Relaxed crystal structures

PbGeTe2 (R3m), relaxed in PBE:
{"group": "R3m", "cell": {"a": 4.421, "c": 22.332}, "sites": [["Pb", "3a", 0, 0, 0], ["Te", "3a", 0, 0, 0.7492], ["Ge", "3a", 0, 0, 0.4989], ["Te", "3a", 0, 0, 0.2316]]}

Pb2TeS (R-3m), relaxed in PBE:
{"group": "R-3m", "cell": {"a": 4.442, "c": 21.786}, "sites": [["S", "3a", 0, 0, 0], ["Te", "3b", 0, 0, 0.5], ["Pb", "6c", 0, 0, 0.2585]]}

PbGeTeSe (R3m), relaxed in PBE:
{"group": "R3m", "cell": {"a": 4.301, "c": 22.061}, "sites": [["Pb", "3a", 0, 0, 0], ["Se", "3a", 0, 0, 0.7385], ["Ge", "3a", 0, 0, 0.4884], ["Te", "3a", 0, 0, 0.2226]]}

PbGeTeS (R3m), relaxed in PBE:
{"group": "R3m", "cell": {"a": 4.228, "c": 21.811}, "sites": [["Pb", "3a", 0, 0, 0], ["S", "3a", 0, 0, 0.7327], ["Ge", "3a", 0, 0, 0.4821], ["Te", "3a", 0, 0, 0.2182]]}

PbGeTeS (Pmn21), relaxed in PBE:
{"group": "Pmn2_1", "cell": {"a": 4.236, "b": 12.21, "c": 4.329}, "sites": [["Pb", "2a", 0, 0.8709, 0.03], ["S", "2a", 0, 0.1447, -0.02], ["Ge", "2a", 0, 0.3523, 0.0077], ["Te", "2a", 0, 0.6201, -0.048]]}

PbGeTeSe (Pmn21), relaxed in PBE:
{"group": "Pmn2_1", "cell": {"a": 4.298, "b": 12.264, "c": 4.426}, "sites": [["Pb", "2a", 0, 0.8759, 0.03], ["Se", "2a", 0, 0.138, -0.0033], ["Ge", "2a", 0, 0.3682, 0.0346], ["Te", "2a", 0, 0.6162, -0.039]]}

AgPb2SbTe4 (Cmmm), relaxed in PBE:
{"group": "Cmmm", "cell": {"a": 12.72, "b": 9.002, "c": 4.512}, "sites": [["Ag", "2a", 0, 0, 0], ["Sb", "2b", 0.5, 0, 0], ["Pb", "4f", 0.25, 0.25, 0.5], ["Te", "4g", 0.2479, 0, 0], ["Te", "4j", 0, 0.2487, 0.5]]}

PbGeTeS (P21/m), relaxed in PBE:
{"group": "P2_1/m", "cell": {"a": 12.251, "b": 4.248, "c": 4.268, "beta": 91.31}, "sites": [["Pb", "2e", 0.1301, 0.25, 0.257], ["S", "2e", 0.1452, 0.75, 0.7396], ["Ge", "2e", 0.3509, 0.75, 0.7705], ["Te", "2e", 0.3798, 0.25, 0.2426]]}

PbGeTeS (Pmn21), relaxed in PBE:
{"group": "Pmn2_1", "cell": {"a": 4.234, "b": 24.326, "c": 4.326}, "sites": [["Pb", "2a", 0, 0.8115, 0.03], ["S", "2a", 0, 0.9437, -0.0189], ["Pb", "2a", 0, 0.0599, 0.0177], ["S", "2a", 0, 0.196, -0.0173], ["Ge", "2a", 0, 0.3016, 0.0121], ["Te", "2a", 0, 0.4371, -0.041], ["Ge", "2a", 0, 0.5548, 0.0194], ["Te", "2a", 0, 0.685, -0.045]]}

Pb6Ge4Te5S5 (R3m), relaxed in PBE:
{"group": "R3m", "cell": {"a": 4.28, "c": 106.368}, "sites": [["Pb", "3a", 0, 0, 0], ["S", "3a", 0, 0, 0.3477], ["Pb", "3a", 0, 0, 0.6993], ["S", "3a", 0, 0, 0.0471], ["Pb", "3a", 0, 0, 0.3986], ["S", "3a", 0, 0, 0.7465], ["Pb", "3a", 0, 0, 0.098], ["S", "3a", 0, 0, 0.4459], ["Pb", "3a", 0, 0, 0.7974], ["S", "3a", 0, 0, 0.1453], ["Pb", "3a", 0, 0, 0.4966], ["Te", "3a", 0, 0, 0.8485], ["Ge", "3a", 0, 0, 0.1991], ["Te", "3a", 0, 0, 0.5475], ["Ge", "3a", 0, 0, 0.8984], ["Te", "3a", 0, 0, 0.2467], ["Ge", "3a", 0, 0, 0.5977], ["Te", "3a", 0, 0, 0.946], ["Ge", "3a", 0, 0, 0.297], ["Te", "3a", 0, 0, 0.6451]]}

Pb6Ge4Te5S5 (Cm), relaxed in PBE:
{"group": "Cm", "cell": {"a": 7.546, "b": 4.277, "c": 35.167, "beta": 94.74}, "sites": [["Pb", "2a", 0.9893, 0, 0], ["S", "2a", 0.3633, 0, 0.0466], ["Pb", "2a", 0.6928, 0, 0.0974], ["S", "2a", 0.0631, 0, 0.1443], ["Pb", "2a", 0.3936, 0, 0.1952], ["S", "2a", 0.7627, 0, 0.2422], ["Pb", "2a", 0.0931, 0, 0.293], ["S", "2a", 0.4622, 0, 0.3399], ["Pb", "2a", 0.7913, 0, 0.3906], ["S", "2a", 0.1611, 0, 0.4377], ["Pb", "2a", 0.4856, 0, 0.488], ["Te", "2a", 0.8574, 0, 0.5463], ["Ge", "2a", 0.1749, 0, 0.5962], ["Te", "2a", 0.5538, 0, 0.6438], ["Ge", "2a", 0.8658, 0, 0.6946], ["Te", "2a", 0.2516, 0, 0.7423], ["Ge", "2a", 0.5645, 0, 0.7929], ["Te", "2a", 0.9528, 0, 0.8409], ["Ge", "2a", 0.2717, 0, 0.8913], ["Te", "2a", 0.6553, 0, 0.9386]]}

PbGeTeS (Pc), relaxed in PBE:
{"group": "Pn", "cell": {"a": 4.41, "b": 16.896, "c": 6.034, "beta": 91.49}, "sites": [["Pb", "2a", 0.973, 0.0645, 0.0157], ["S", "2a", 0.0185, 0.0549, 0.5027], ["Pb", "2a", 0.465, 0.1817, 0.518], ["S", "2a", 0.5342, 0.1938, -0.0001], ["Ge", "2a", 0.8931, 0.3053, 0.009], ["Te", "2a", -0.0114, 0.3182, 0.4919], ["Ge", "2a", 0.423, 0.4433, 0.517], ["Te", "2a", 0.48, 0.4347, -0.0051]]}
